Crystal record: Au7Cu2 (C2/m)

This crystal was derived from Pd7Cu2 (C2/m; itself a constructed crystal) by replacing Pd by Au.

Method
The geometry is from r2SCAN (our DFT code, 500 eV cutoff) under symmetry constraints. Single-point runs followed with RPA@r2SCAN (VASP). Values from PBEsol (our DFT code) and the machine-learned potential MACE-MPA-0 follow a separate relaxation.

Computing times, on virtual CPUs of a shared AMD EPYC server
Method | k-points | One run
r2SCAN (our DFT code) | 9×9×6 | 83 s on 2 CPUs
r2SCAN (GPAW) | 9×9×6 | not given
PBEsol (our DFT code) | 9×9×6 | 1.9 min on 1 CPU
r2SCAN (our DFT code, second run) | 9×9×6 | 38 s on 2 CPUs
HSE06 (our DFT code) | 9×9×6 | 86 s on 16 CPUs
RPA@r2SCAN (VASP) | n/a | not given
MACE-MPA-0 | n/a | under 1 s on 1 CPU
One run is the wall time to compute the 9-atom cell from scratch, at fixed geometry with those k-points, plus any analysis of its bands, orbitals and charges, which differs between methods. The RPA's time for a cell covers about twenty starts of its program, on the primitive cell and several k-meshes, which count as one run.

The RPA's numerical error is about 5 meV per atom in a crystal with a clear gap and 15 in one without, or at times three times that, so it doesn't resolve smaller differences. The density of states is a broadened average over interpolated bands, and can be 20% or more from the value at the Fermi level itself.

Structure
The crystal is monoclinic, C2/m (No. 12), with a = 12.250 Å, b = 4.030 Å, c = 6.279 Å, β = 108.7°. Its sites are Cu 4i (0.3337, 0, 0.001); Au 2a (0, 0, 0), 4i (0.1187, 0, 0.687), 4i (0.2218, 0, 0.312), 4i (0.5559, 0, 0.330).

Properties
Property | r2SCAN | PBEsol | RPA@r2SCAN | MACE-MPA-0
Formation energy (eV/atom) | −0.020 | −0.018 | −0.034 | −0.014
Volume per atom (Å³) | 16.31 | 15.86 | n/a | 16.88
Bulk modulus (GPa) | n/a | n/a | n/a | 132
Density of states at E_F (states/eV per atom) | 0.28 | 0.30 | n/a | n/a

It has no band gap in r2SCAN. It has none in HSE06 either.

Stability
At 0 K, MACE-MPA-0 finds no imaginary vibration in a supercell of 72 atoms.